Relaxed structures: Pnma LaRhO3(110) on P63/mmc WSe2(0001)

1 cell of LaRhO3(110) on 6 of WSe2(0001), with [001] along [1-100]; the film is strained by +3.6% and +1.6% in the plane and −3.2% along its normal. The learned potential PET-MAD placed the film on the substrate, for up to three pairs of terminations. DFT then relaxed up to 6 Å on each side of the interface, with the rest of the substrate held and the rest of the film rigid, and the same atoms of each slab alone.

The strained slab of Pnma LaRhO3(110) alone (20 La, 60 O and 20 Rh atoms), relaxed in r2SCAN+rVV10:
100
Lattice="0 5.7146 0 -9.8979 0 0 0 0 34.56" pbc="T T F"
Rh -6.326 1.671 6.675
O -5.158 0.304 6.891
O -0.611 2.996 6.901
O -8.22 1.345 7.004
La -8.786 4.534 7.017
La -2.707 1.872 7.373
O -6.383 3.495 7.391
O -3.234 4.035 7.478
O -0.74 0.209 7.616
Rh -9.711 1.823 8.337
Rh -4.915 4.673 8.278
O -8.904 3.637 9.062
O -3.588 0.26 9.308
O -1.583 2.329 9.408
La -6.753 1.956 9.483
O -4.653 3.101 9.602
La -1.539 4.721 9.561
O -6.485 5.329 9.56
O -9.055 0.781 9.948
Rh -3.266 1.895 10.575
Rh -8.203 4.798 10.604
O -7.24 3.13 11.361
La -5.065 4.725 11.493
O -0.056 4.221 11.567
O -1.935 0.772 11.693
O -2.939 3.635 11.718
O -4.852 1.341 11.799
La -9.677 1.851 11.955
O -7.549 0.22 12.151
Rh -6.537 1.908 12.831
Rh -1.588 4.767 12.832
O -5.53 3.605 13.512
La -3.404 1.97 13.709
O -0.237 0.184 13.947
O -8.223 2.481 13.861
O -1.241 3.046 13.966
O -3.148 5.343 14.036
La -7.974 4.819 14.198
O -5.829 0.743 14.389
Rh -9.778 1.909 15.072
Rh -4.83 4.767 15.073
O -3.824 3.08 15.756
La -1.683 4.714 15.948
O -6.51 4.193 16.11
O -8.418 0.772 16.175
O -9.421 3.635 16.2
O -1.436 1.341 16.281
La -6.261 1.851 16.437
O -4.133 0.22 16.633
Rh -3.121 1.908 17.314
Rh -8.071 4.767 17.314
O -2.115 3.605 17.994
La -9.886 1.97 18.191
O -4.807 2.481 18.344
O -6.72 0.184 18.429
O -7.723 3.046 18.448
O -9.631 5.343 18.518
La -4.559 4.819 18.68
O -2.413 0.743 18.872
Rh -6.362 1.909 19.555
Rh -1.414 4.767 19.555
O -0.408 3.08 20.238
La -8.165 4.714 20.43
O -3.094 4.193 20.592
O -5.002 0.772 20.657
O -6.006 3.635 20.683
O -7.919 1.341 20.764
La -2.846 1.851 20.92
O -0.718 0.22 21.116
Rh -9.604 1.908 21.796
Rh -4.655 4.767 21.797
O -8.597 3.605 22.477
La -6.471 1.97 22.673
O -1.391 2.481 22.826
O -3.304 0.184 22.911
O -4.308 3.046 22.93
O -6.215 5.343 23.001
La -1.143 4.819 23.162
O -8.948 0.742 23.373
Rh -2.977 1.893 24.028
Rh -7.899 4.789 24.033
O -6.799 3.134 24.723
La -4.757 4.645 24.883
O -2.628 3.61 25.118
O -1.67 0.841 25.155
O -9.541 4.295 25.166
O -4.427 1.244 25.333
La -9.351 1.881 25.492
O -7.321 0.241 25.642
Rh -6.198 1.879 26.313
Rh -1.358 4.807 26.288
La -2.71 1.958 27.104
O -4.861 3.248 27.05
O -7.842 2.52 27.243
O -0.205 0.344 27.3
O -0.781 3.193 27.259
La -8.287 4.724 27.437
O -2.781 5.192 27.672
Rh -4.658 5.001 27.833
O -5.843 0.663 27.855
